Relaxed structures from a DFT study of Cl on Zr's site in free-standing monolayer ZrNCl (β)

They can include metastable forms and reference structures, such as a clean host or a free molecule. Learned potentials proposed many of the starting structures, and made any amorphous part.

A slab (Cl55N54Zr53, charge +1, net moment 2 μB), relaxed in r2SCAN+rVV10:
162
Lattice="16.2167 9.3627 0 -16.2167 9.3627 0 0 0 22" pbc="T T F"
Cl 0.079 2.239 7.238
Cl -1.913 17.615 7.45
Cl -5.398 5.138 7.543
Cl -1.818 5.187 7.51
Cl 5.421 5.214 7.535
Cl 1.814 5.256 7.497
Cl -10.777 8.291 7.525
Cl -7.182 8.305 7.528
Cl -3.602 8.333 7.522
Cl -0.009 8.375 7.515
Cl 3.608 8.358 7.53
Cl -8.988 11.448 7.537
Cl 12.506 11.424 7.468
Cl -5.393 11.472 7.547
Cl 5.405 11.453 7.549
Cl 7.232 14.528 7.536
Cl 1.814 17.656 7.525
Cl 9.055 5.249 7.573
Cl 7.248 8.334 7.564
Cl -12.597 11.432 7.551
Cl 9.029 11.405 7.582
Cl -1.811 11.504 7.553
Cl 1.779 11.499 7.557
Cl -3.611 14.628 7.601
Cl -0.051 14.617 7.579
Cl 3.568 14.569 7.564
Cl 10.941 8.401 7.692
Zr -1.536 1.131 8.795
Zr -3.587 4.138 9.303
Zr 0.026 4.217 9.276
Zr 3.599 4.166 9.321
Zr -8.991 7.268 9.323
Zr -5.396 7.273 9.318
Zr -1.802 7.311 9.302
Zr 1.806 7.319 9.308
Zr 5.388 7.287 9.336
Zr -10.8 10.379 9.335
Zr -7.205 10.395 9.333
Zr -3.608 10.416 9.334
Zr -0.005 10.439 9.337
Zr 3.588 10.433 9.341
Zr -9.026 13.512 9.343
Zr 5.408 13.523 9.345
Zr 3.62 16.626 9.343
Zr 0.01 16.751 9.304
Zr 8.987 7.275 9.386
Zr -14.357 10.406 9.403
Zr 7.181 10.407 9.356
Zr 10.768 10.415 9.44
Zr -5.414 13.518 9.364
Zr -1.809 13.547 9.367
Zr 9.008 13.509 9.35
Zr 1.783 13.572 9.384
Zr -3.607 16.638 9.45
N -0.052 0.105 9.573
N -1.742 3.012 9.722
N 1.762 3.166 9.733
N 0.001 6.29 9.744
N -10.773 6.222 9.784
N -7.182 6.212 9.784
N -3.591 6.212 9.754
N 7.197 6.242 9.801
N 3.59 6.252 9.773
N -12.561 9.296 9.771
N -8.991 9.346 9.783
N -5.395 9.357 9.784
N -1.805 9.39 9.78
N 1.788 9.397 9.785
N 5.388 9.37 9.798
N 9.002 9.371 9.842
N 10.824 12.428 9.832
N -10.818 12.477 9.784
N -7.209 12.483 9.8
N -3.606 12.505 9.816
N -0.019 12.525 9.824
N 3.588 12.51 9.811
N 7.218 12.477 9.809
N 1.733 15.66 9.849
N 10.842 6.259 9.863
N 12.893 9.571 9.921
N -1.838 15.671 9.867
N 13.496 10.075 10.923
N -3.561 4.139 11.44
N -0.058 4.22 11.424
N -14.23 10.489 11.441
N 7.189 4.15 11.504
N 3.586 4.163 11.478
N -8.966 7.265 11.488
N -5.382 7.272 11.48
N -1.812 7.305 11.464
N 1.793 7.307 11.478
N 5.38 7.278 11.497
N 8.976 7.261 11.529
N -10.789 10.394 11.5
N -7.198 10.394 11.499
N -3.608 10.415 11.502
N -0.009 10.434 11.506
N 3.589 10.415 11.509
N 7.18 10.401 11.523
N -5.427 13.518 11.53
N 5.422 13.509 11.512
N 9.045 13.494 11.515
N -1.82 13.554 11.532
N 1.804 13.551 11.545
N 3.662 16.592 11.489
N 0.038 16.682 11.51
N 12.553 7.395 11.646
N 10.838 10.294 11.623
Zr 1.782 3.076 11.927
Zr -1.753 3.158 11.858
Zr -3.584 6.242 11.921
Zr 3.574 6.23 11.945
Zr -0.005 6.275 11.924
Zr -10.77 6.234 11.964
Zr -7.183 6.231 11.953
Zr 7.155 6.218 11.971
Zr -9.005 9.348 11.959
Zr 8.938 9.348 12.002
Zr -12.621 9.364 11.983
Zr -5.403 9.353 11.954
Zr -1.804 9.379 11.952
Zr 1.789 9.378 11.958
Zr 5.368 9.358 11.969
Zr -10.845 12.462 11.951
Zr -7.238 12.459 11.97
Zr -3.62 12.474 11.984
Zr 0.007 12.506 11.989
Zr 3.606 12.495 11.979
Zr 7.208 12.483 11.979
Zr 10.834 12.459 11.986
Zr -5.471 15.562 12.014
Zr -1.827 15.585 11.988
Zr 1.893 15.648 12.042
Cl -0.655 17.854 12.572
Zr 12.404 9.184 12.697
Cl -0.174 2.069 13.528
Cl -5.353 5.18 13.734
Cl -1.806 5.205 13.693
Cl 1.75 5.205 13.719
Cl -7.167 8.301 13.748
Cl -3.593 8.315 13.738
Cl -0.02 8.331 13.74
Cl 3.614 2.107 13.773
Cl -3.525 2.232 13.762
Cl -8.965 5.186 13.76
Cl 5.374 5.197 13.751
Cl -14.11 8.192 13.83
Cl -10.718 8.296 13.753
Cl 3.572 8.321 13.753
Cl 7.13 8.31 13.772
Cl -9.003 11.432 13.758
Cl -5.407 11.434 13.764
Cl 5.402 11.434 13.771
Cl 9.016 11.436 13.785
Cl -1.813 11.463 13.766
Cl 1.786 11.452 13.772
Cl -7.249 14.53 13.779
Cl 3.659 14.52 13.781
Cl -3.631 14.582 13.783
Cl -0.039 14.638 13.784
Cl 10.442 8.214 13.964
Cl 13.508 8.625 14.762

A slab (Cl55N54Zr53, charge +1), relaxed in r2SCAN+rVV10:
162
Lattice="16.2167 9.3627 0 -16.2167 9.3627 0 0 0 22" pbc="T T F"
Cl 0.074 2.256 7.3
Cl -1.879 17.607 7.424
Cl -5.39 5.125 7.546
Cl -1.822 5.193 7.511
Cl 5.417 5.217 7.516
Cl 9.041 5.239 7.546
Cl 1.813 5.268 7.486
Cl -10.77 8.285 7.502
Cl -7.182 8.291 7.513
Cl -3.604 8.324 7.511
Cl 7.25 8.336 7.546
Cl -0.009 8.376 7.501
Cl 3.612 8.361 7.513
Cl -12.597 11.441 7.528
Cl -8.993 11.439 7.515
Cl 12.534 11.413 7.516
Cl -5.402 11.455 7.522
Cl -1.816 11.489 7.527
Cl 1.784 11.491 7.534
Cl 5.413 11.451 7.533
Cl 7.24 14.519 7.524
Cl -0.049 14.583 7.535
Cl 3.58 14.556 7.538
Cl 1.851 17.635 7.469
Cl 9.044 11.397 7.579
Cl -3.629 14.606 7.559
Cl 10.931 8.395 7.662
Zr -1.544 1.115 8.912
Zr 0.012 16.742 9.228
Zr -3.581 4.14 9.324
Zr 0.028 4.228 9.272
Zr 3.598 4.171 9.305
Zr -8.992 7.26 9.307
Zr -5.398 7.267 9.31
Zr -1.802 7.312 9.296
Zr 1.808 7.325 9.294
Zr 5.387 7.288 9.318
Zr -10.803 10.375 9.312
Zr -7.212 10.383 9.312
Zr -3.611 10.407 9.315
Zr -0.005 10.436 9.318
Zr 3.591 10.435 9.323
Zr 7.181 10.408 9.342
Zr -9.032 13.505 9.319
Zr -5.425 13.495 9.334
Zr -1.814 13.535 9.333
Zr 5.409 13.523 9.327
Zr 9.016 13.501 9.345
Zr 3.616 16.624 9.308
Zr 8.978 7.264 9.359
Zr -14.357 10.41 9.364
Zr 10.763 10.386 9.445
Zr 1.783 13.567 9.352
Zr -3.631 16.594 9.396
N 0.006 0.054 9.545
N 1.768 3.182 9.728
N 0.005 6.306 9.739
N -12.562 9.294 9.743
N -1.743 3.066 9.775
N -7.184 6.203 9.776
N -3.592 6.221 9.756
N 7.194 6.238 9.78
N 3.593 6.258 9.76
N -8.995 9.337 9.765
N -5.4 9.351 9.769
N -1.805 9.391 9.766
N 1.793 9.403 9.769
N 5.391 9.373 9.783
N 9.002 9.366 9.828
N 12.967 9.504 9.826
N 10.83 12.406 9.836
N -10.819 12.474 9.763
N -7.219 12.471 9.775
N -3.613 12.495 9.788
N -0.02 12.52 9.798
N 3.589 12.511 9.791
N 7.221 12.475 9.797
N -5.39 15.597 9.827
N -1.854 15.647 9.823
N 5.439 15.582 9.764
N 1.734 15.652 9.809
N 13.542 10.01 10.819
N -0.025 4.256 11.435
N -14.217 10.502 11.413
N -3.579 4.164 11.463
N 3.6 4.171 11.465
N -8.974 7.259 11.474
N -5.394 7.274 11.475
N -1.81 7.313 11.462
N 1.805 7.321 11.467
N 5.386 7.282 11.481
N 8.978 7.254 11.504
N -10.79 10.391 11.477
N -7.206 10.387 11.481
N -3.614 10.41 11.485
N -0.008 10.436 11.488
N 3.594 10.422 11.492
N 7.187 10.397 11.511
N -9.028 13.511 11.482
N -5.434 13.505 11.502
N -1.826 13.545 11.502
N 5.422 13.509 11.494
N 9.047 13.489 11.509
N 1.799 13.554 11.517
N 3.649 16.591 11.461
N -0.003 16.68 11.452
N 12.543 7.371 11.604
N 10.857 10.277 11.604
Zr 1.802 3.083 11.914
Zr -1.723 3.238 11.89
Zr -10.782 6.234 11.943
Zr -7.19 6.228 11.945
Zr 3.581 6.236 11.934
Zr -3.593 6.259 11.924
Zr 0.011 6.304 11.922
Zr -9.013 9.342 11.941
Zr -5.41 9.353 11.941
Zr -1.805 9.384 11.938
Zr 1.795 9.389 11.943
Zr -10.842 12.459 11.931
Zr -7.244 12.45 11.949
Zr -1.837 15.572 11.949
Zr 7.156 6.213 11.951
Zr 8.941 9.339 11.99
Zr -12.628 9.365 11.952
Zr 5.37 9.361 11.955
Zr -3.625 12.467 11.958
Zr 0.005 12.508 11.962
Zr 3.603 12.501 11.958
Zr 7.207 12.482 11.966
Zr 10.837 12.461 11.983
Zr -5.475 15.545 11.988
Zr 1.874 15.656 11.994
Cl -0.662 17.949 12.398
Zr 12.404 9.154 12.66
Cl -0.165 2.066 13.509
Cl -3.494 2.193 13.726
Cl -8.973 5.181 13.746
Cl -5.364 5.181 13.738
Cl -1.797 5.234 13.706
Cl 1.772 5.222 13.716
Cl 5.384 5.199 13.736
Cl -10.739 8.293 13.733
Cl -7.18 8.302 13.737
Cl -3.599 8.326 13.732
Cl -0.011 8.35 13.734
Cl 3.582 8.331 13.74
Cl -9.007 11.429 13.739
Cl -5.414 11.433 13.745
Cl -1.815 11.468 13.745
Cl -0.053 14.657 13.748
Cl 3.619 2.105 13.757
Cl -14.171 8.203 13.777
Cl 7.137 8.306 13.754
Cl 5.404 11.438 13.756
Cl 9.03 11.422 13.77
Cl 1.786 11.464 13.752
Cl -7.248 14.523 13.757
Cl 3.642 14.532 13.753
Cl -3.641 14.565 13.753
Cl 10.443 8.198 13.943
Cl 13.53 8.536 14.7

A slab (Cl55N54Zr53, charge +2, net moment 1 μB), relaxed in HSE06:
162
Lattice="16.2183 9.3637 0 -16.2183 9.3637 0 0 0 22" pbc="T T F"
Cl 0 2.174 7.792
Cl -14.336 8.277 7.792
Cl 14.336 8.277 7.793
Cl -3.615 2.088 7.916
Cl 3.615 2.088 7.915
Cl 0 14.553 7.916
Cl -9.003 5.198 7.975
Cl -5.383 5.182 7.989
Cl -1.798 5.16 7.986
Cl 1.798 5.16 7.986
Cl 5.383 5.182 7.989
Cl 9.003 5.198 7.975
Cl -10.851 8.342 7.986
Cl -7.215 8.321 7.983
Cl -3.599 8.319 7.983
Cl 0 8.332 7.975
Cl 3.599 8.319 7.983
Cl 7.214 8.321 7.983
Cl 10.85 8.341 7.986
Cl -9.039 11.435 7.989
Cl 9.039 11.435 7.989
Cl -5.405 11.451 7.983
Cl -1.796 11.474 7.989
Cl 1.796 11.474 7.989
Cl 5.405 11.451 7.983
Cl -3.57 14.59 7.986
Cl 3.569 14.59 7.986
Zr -1.797 1.038 9.533
Zr 1.797 1.038 9.533
Zr 0 16.653 9.534
N 0 0 9.686
Zr 0 4.157 9.727
Zr -12.618 7.286 9.727
Zr 12.618 7.285 9.727
Zr -3.583 4.147 9.779
Zr 3.583 4.147 9.779
Zr -7.189 4.15 9.765
Zr 7.188 4.15 9.765
Zr -8.999 7.274 9.757
Zr -5.395 7.277 9.768
Zr -1.8 7.297 9.757
Zr 1.8 7.297 9.757
Zr 5.395 7.278 9.768
Zr 8.999 7.274 9.757
Zr -10.836 10.393 9.779
Zr -7.218 10.397 9.768
Zr -3.605 10.416 9.768
Zr 0 10.427 9.765
Zr 3.605 10.416 9.768
Zr 7.218 10.398 9.768
Zr 10.835 10.393 9.779
Zr -5.42 13.52 9.757
Zr 5.419 13.52 9.757
Zr -1.8 13.551 9.779
Zr 1.8 13.551 9.779
N -1.776 3.015 10.226
N 1.776 3.015 10.227
N -5.369 3.1 10.226
N 5.369 3.1 10.226
N -10.819 6.247 10.195
N -7.195 6.23 10.214
N -3.588 6.222 10.22
N 0 6.235 10.195
N 3.588 6.222 10.22
N 7.195 6.23 10.214
N 10.819 6.246 10.195
N -12.719 9.395 10.226
N -9.037 9.36 10.22
N -5.406 9.364 10.22
N -1.798 9.381 10.214
N 1.797 9.381 10.214
N 5.406 9.364 10.22
N 9.036 9.36 10.219
N 12.719 9.395 10.226
N -7.226 12.48 10.214
N -3.594 12.509 10.219
N 0 12.528 10.226
N 3.594 12.51 10.22
N 7.225 12.48 10.214
N -1.723 15.682 10.226
N 1.723 15.682 10.227
N -1.337 0.773 11.787
N 1.338 0.772 11.787
N 0 17.183 11.787
N -7.167 4.138 11.912
N -3.53 4.128 11.919
N 3.53 4.128 11.919
N 7.166 4.138 11.912
N 0 4.189 11.864
N -12.591 7.27 11.864
N -8.994 7.264 11.902
N -5.387 7.274 11.915
N -1.794 7.306 11.902
N 1.794 7.306 11.902
N 5.387 7.274 11.915
N 8.994 7.264 11.902
N 12.591 7.27 11.864
N -10.879 10.357 11.919
N -7.225 10.392 11.915
N -3.606 10.425 11.915
N 3.606 10.425 11.915
N 7.225 10.392 11.915
N 10.879 10.357 11.919
N 0 10.452 11.912
N -5.431 13.521 11.902
N 5.43 13.521 11.902
N -1.81 13.607 11.919
N 1.81 13.607 11.919
Cl 0 0 12.348
Zr -5.363 3.097 12.361
Zr -1.707 3.113 12.366
Zr 1.707 3.113 12.366
Zr 5.363 3.096 12.361
Zr -10.775 6.221 12.351
Zr -7.183 6.227 12.363
Zr -3.581 6.239 12.364
Zr 3.581 6.239 12.364
Zr 7.183 6.227 12.363
Zr 10.775 6.221 12.351
Zr 0 6.285 12.351
Zr -12.669 9.286 12.366
Zr -9.025 9.346 12.364
Zr 9.025 9.346 12.364
Zr 12.669 9.286 12.365
Zr -5.406 9.364 12.367
Zr -1.801 9.393 12.363
Zr 1.801 9.393 12.363
Zr 5.406 9.364 12.367
Zr -7.235 12.471 12.363
Zr -3.613 12.507 12.364
Zr 0 12.535 12.361
Zr 3.612 12.507 12.364
Zr 7.234 12.471 12.363
Zr -1.843 15.693 12.365
Zr 1.842 15.693 12.365
Cl -3.421 1.975 14.063
Cl 3.421 1.976 14.063
Cl -8.986 5.188 14.142
Cl -5.356 5.164 14.143
Cl -1.779 5.21 14.122
Cl 1.779 5.21 14.122
Cl 5.356 5.164 14.143
Cl 8.985 5.188 14.142
Cl -10.818 8.3 14.122
Cl -7.208 8.308 14.145
Cl -3.591 8.331 14.145
Cl 3.591 8.331 14.145
Cl 7.208 8.308 14.145
Cl 10.817 8.3 14.122
Cl 0 8.352 14.142
Cl -9.069 11.421 14.143
Cl 9.068 11.42 14.143
Cl -5.42 11.452 14.144
Cl -1.794 11.507 14.143
Cl 1.794 11.507 14.143
Cl 5.419 11.452 14.145
Cl -3.622 14.582 14.122
Cl 3.622 14.583 14.122
Cl 0 14.777 14.063
Cl 0 2.336 14.208
Cl -14.196 8.196 14.207
Cl 14.196 8.196 14.207

A slab (Cl55N54Zr53, charge +2, net moment 3 μB), relaxed in HSE06:
162
Lattice="16.2183 9.3637 0 -16.2183 9.3637 0 0 0 22" pbc="T T F"
Cl 0.101 2.211 7.252
Cl -5.397 5.134 7.541
Cl -1.804 5.166 7.51
Cl 1.817 5.232 7.496
Cl 5.419 5.202 7.53
Cl -7.2 8.305 7.527
Cl -3.602 8.329 7.512
Cl -0.003 8.371 7.506
Cl 3.61 8.355 7.521
Cl -12.599 11.431 7.524
Cl -9.005 11.444 7.54
Cl 12.53 11.424 7.47
Cl -5.401 11.467 7.539
Cl -1.806 11.507 7.544
Cl 5.403 11.466 7.545
Cl 7.218 14.544 7.54
Cl -1.904 17.619 7.465
Cl 1.813 17.667 7.525
Cl 9.051 5.244 7.567
Cl -10.824 8.318 7.552
Cl 7.248 8.334 7.557
Cl 9.033 11.412 7.578
Cl 1.784 11.511 7.552
Cl -3.608 14.626 7.596
Cl -0.043 14.644 7.594
Cl 3.557 14.603 7.577
Cl 10.948 8.403 7.69
Zr -1.545 1.135 8.806
Zr -3.588 4.145 9.292
Zr 0.038 4.226 9.262
Zr 3.612 4.167 9.302
Zr -8.997 7.271 9.318
Zr -5.4 7.274 9.301
Zr -1.801 7.316 9.281
Zr 1.812 7.325 9.287
Zr 5.392 7.291 9.316
Zr -14.405 10.395 9.279
Zr -10.804 10.393 9.339
Zr -7.209 10.393 9.318
Zr -3.61 10.412 9.313
Zr -0.001 10.441 9.318
Zr 3.591 10.44 9.322
Zr 7.18 10.413 9.339
Zr -9.022 13.513 9.329
Zr -5.418 13.509 9.347
Zr 5.406 13.532 9.335
Zr 9.008 13.513 9.339
Zr -0.003 16.746 9.332
Zr -12.607 7.285 9.353
Zr 8.983 7.273 9.368
Zr 10.754 10.418 9.426
Zr -1.811 13.535 9.352
Zr 1.787 13.578 9.375
Zr -3.619 16.614 9.434
N -0.052 0.108 9.569
N -1.723 3.018 9.723
N 1.782 3.128 9.727
N -3.59 6.217 9.731
N 3.595 6.249 9.749
N 0.006 6.288 9.72
N -10.795 6.237 9.777
N -7.188 6.215 9.768
N 7.196 6.239 9.781
N -9.001 9.349 9.773
N -12.617 9.366 9.797
N -5.4 9.354 9.761
N -1.802 9.391 9.755
N 1.794 9.4 9.761
N 5.389 9.374 9.775
N 8.998 9.372 9.821
N 10.83 12.43 9.818
N -10.822 12.476 9.777
N -7.216 12.479 9.781
N -3.61 12.498 9.793
N -0.01 12.528 9.806
N 3.59 12.519 9.794
N 7.217 12.485 9.791
N -5.385 15.611 9.841
N 12.872 9.546 9.895
N -1.845 15.66 9.859
N 1.741 15.68 9.855
N 13.486 10.021 10.888
N -3.553 4.15 11.412
N -0.024 4.237 11.397
N 3.585 4.167 11.446
N -5.382 7.27 11.448
N -1.806 7.306 11.429
N 1.801 7.314 11.441
N -14.25 10.454 11.401
N 7.188 4.148 11.477
N -12.552 7.254 11.481
N -8.97 7.263 11.466
N 5.382 7.284 11.462
N 8.973 7.261 11.496
N -10.791 10.387 11.489
N -7.199 10.391 11.47
N -3.61 10.406 11.467
N -0.006 10.432 11.47
N 3.592 10.423 11.474
N 7.18 10.406 11.492
N -5.43 13.51 11.499
N -1.824 13.528 11.501
N 5.424 13.517 11.485
N 9.049 13.496 11.487
N 1.807 13.558 11.519
N 0.017 16.657 11.528
N 12.537 7.381 11.625
N 10.833 10.296 11.597
Zr -1.744 3.203 11.84
Zr 1.787 3.15 11.885
Zr -10.761 6.227 11.939
Zr -7.18 6.229 11.921
Zr 3.584 6.248 11.905
Zr 7.157 6.221 11.934
Zr -3.584 6.252 11.884
Zr 0.004 6.302 11.887
Zr -8.992 9.346 11.931
Zr -5.402 9.35 11.917
Zr -1.803 9.381 11.912
Zr 1.795 9.387 11.919
Zr 5.37 9.366 11.931
Zr -10.833 12.467 11.931
Zr -7.237 12.456 11.937
Zr -3.626 12.459 11.948
Zr 3.609 12.497 11.946
Zr 7.211 12.485 11.945
Zr -12.574 9.315 11.998
Zr 8.933 9.349 11.968
Zr 0.008 12.498 11.956
Zr 10.837 12.463 11.953
Zr -1.852 15.546 11.965
Zr -5.483 15.553 11.98
Zr 1.883 15.637 12.024
Cl -0.699 17.736 12.647
Zr 12.375 9.167 12.679
Cl -0.108 2.01 13.397
Cl 3.597 2.11 13.722
Cl -3.485 2.231 13.695
Cl -8.965 5.186 13.721
Cl -5.342 5.177 13.69
Cl -1.781 5.204 13.651
Cl 1.759 5.208 13.675
Cl 5.37 5.198 13.705
Cl -10.715 8.296 13.731
Cl -7.166 8.299 13.706
Cl -3.588 8.309 13.691
Cl -0.013 8.333 13.694
Cl 3.575 8.324 13.704
Cl 7.127 8.312 13.725
Cl -9.005 11.433 13.719
Cl -5.408 11.426 13.72
Cl -1.814 11.449 13.72
Cl 5.401 11.441 13.726
Cl 9.02 11.439 13.742
Cl 1.79 11.451 13.726
Cl -7.254 14.527 13.736
Cl 3.656 14.537 13.744
Cl -3.637 14.567 13.745
Cl -14.117 8.227 13.794
Cl -0.037 14.604 13.751
Cl 10.427 8.204 13.931
Cl 13.466 8.678 14.748

A slab (Cl55N54Zr53, charge +2, net moment 1 μB), relaxed in HSE06:
162
Lattice="16.2183 9.3637 0 -16.2183 9.3637 0 0 0 22" pbc="T T F"
Cl 0.092 2.231 7.297
Cl -1.866 17.615 7.437
Cl -5.39 5.127 7.526
Cl -1.804 5.176 7.498
Cl 1.815 5.242 7.475
Cl 5.411 5.204 7.498
Cl 9.034 5.232 7.524
Cl -10.818 8.313 7.513
Cl -7.201 8.295 7.495
Cl -3.605 8.324 7.486
Cl 7.245 8.335 7.521
Cl -0.004 8.373 7.478
Cl 3.611 8.358 7.489
Cl -12.603 11.44 7.495
Cl -9.013 11.437 7.504
Cl 12.556 11.424 7.495
Cl -5.411 11.453 7.499
Cl -1.81 11.495 7.505
Cl 1.787 11.505 7.515
Cl 5.409 11.464 7.51
Cl 7.226 14.537 7.508
Cl -3.628 14.604 7.54
Cl -0.043 14.616 7.541
Cl 3.566 14.594 7.534
Cl 1.833 17.659 7.473
Cl 10.936 8.395 7.641
Cl 9.044 11.407 7.552
Zr -1.559 1.135 8.908
Zr -14.409 10.395 9.246
Zr -3.581 4.152 9.295
Zr 0.043 4.237 9.252
Zr 3.609 4.171 9.277
Zr -12.611 7.283 9.307
Zr -9 7.265 9.285
Zr -5.403 7.272 9.276
Zr -1.8 7.319 9.262
Zr 1.813 7.332 9.26
Zr 5.387 7.293 9.283
Zr 8.97 7.263 9.324
Zr -10.81 10.389 9.302
Zr -7.218 10.382 9.283
Zr -3.614 10.404 9.279
Zr -0.001 10.44 9.284
Zr 3.591 10.443 9.288
Zr 7.175 10.415 9.306
Zr -9.031 13.506 9.292
Zr -5.432 13.486 9.302
Zr -1.814 13.523 9.305
Zr 5.406 13.533 9.298
Zr 9.013 13.509 9.314
Zr 1.785 13.575 9.331
Zr -0.003 16.74 9.258
Zr 10.741 10.396 9.399
Zr -3.65 16.565 9.365
N -0.006 0.069 9.555
N 1.788 3.141 9.718
N -10.797 6.234 9.741
N -7.191 6.209 9.743
N -3.592 6.228 9.717
N 7.19 6.236 9.744
N 0.01 6.305 9.703
N 3.595 6.256 9.724
N -9.007 9.342 9.74
N -5.406 9.351 9.731
N -1.804 9.394 9.727
N 1.796 9.407 9.73
N 5.39 9.378 9.743
N -10.826 12.473 9.745
N -7.227 12.468 9.743
N -1.723 3.077 9.762
N -12.614 9.359 9.758
N 8.995 9.37 9.785
N 12.966 9.483 9.761
N 10.833 12.411 9.799
N -3.617 12.489 9.751
N -0.012 12.524 9.766
N 3.59 12.521 9.757
N 7.219 12.484 9.76
N -5.406 15.586 9.79
N -1.863 15.639 9.804
N 1.742 15.671 9.805
N 13.5 9.939 10.778
N 7.187 4.148 11.441
N -3.573 4.175 11.416
N 3.598 4.178 11.425
N 0.008 4.275 11.399
N -8.976 7.259 11.435
N -5.395 7.274 11.427
N -1.807 7.316 11.413
N 1.812 7.33 11.418
N 5.387 7.289 11.431
N -7.207 10.386 11.437
N -3.616 10.403 11.435
N -0.006 10.435 11.439
N 3.596 10.43 11.442
N -14.245 10.474 11.373
N 5.425 13.516 11.45
N 3.658 16.613 11.439
N 8.971 7.258 11.452
N 10.856 10.274 11.55
N -10.794 10.387 11.454
N 7.187 10.404 11.46
N -5.438 13.498 11.456
N -1.83 13.52 11.457
N 9.051 13.492 11.461
N 1.802 13.558 11.478
N -0.008 16.644 11.46
N 12.522 7.363 11.568
Zr 1.802 3.163 11.87
Zr -1.718 3.286 11.861
Zr -10.77 6.226 11.902
Zr -7.187 6.227 11.896
Zr 7.155 6.219 11.9
Zr -3.596 6.271 11.87
Zr 0.018 6.334 11.872
Zr 3.591 6.257 11.881
Zr -9.001 9.342 11.898
Zr 8.937 9.341 11.933
Zr -5.411 9.352 11.889
Zr -1.805 9.388 11.884
Zr 1.8 9.4 11.89
Zr 5.373 9.37 11.9
Zr -7.244 12.449 11.901
Zr -10.832 12.466 11.9
Zr -3.632 12.454 11.908
Zr 0.006 12.5 11.917
Zr 3.607 12.503 11.91
Zr 7.21 12.484 11.913
Zr 10.838 12.463 11.927
Zr -5.492 15.537 11.938
Zr -1.861 15.536 11.91
Zr -12.579 9.314 11.951
Zr 1.871 15.64 11.97
Cl -0.714 17.785 12.516
Zr 12.369 9.13 12.643
Cl -0.11 2.023 13.373
Cl -3.457 2.194 13.633
Cl 3.605 2.113 13.695
Cl -8.971 5.181 13.69
Cl -5.357 5.178 13.676
Cl -1.781 5.243 13.654
Cl 1.781 5.232 13.664
Cl 5.382 5.205 13.678
Cl -14.155 8.235 13.731
Cl -10.732 8.293 13.695
Cl -7.179 8.3 13.679
Cl -3.597 8.322 13.67
Cl 3.586 8.337 13.678
Cl 7.134 8.312 13.691
Cl -0.006 8.353 13.674
Cl -9.008 11.432 13.687
Cl -5.415 11.426 13.687
Cl 5.406 11.444 13.694
Cl 9.038 11.423 13.706
Cl -1.818 11.456 13.686
Cl 1.791 11.462 13.693
Cl -7.254 14.523 13.698
Cl 3.645 14.543 13.703
Cl -3.647 14.559 13.7
Cl -0.051 14.62 13.704
Cl 10.418 8.185 13.896
Cl 13.471 8.628 14.703
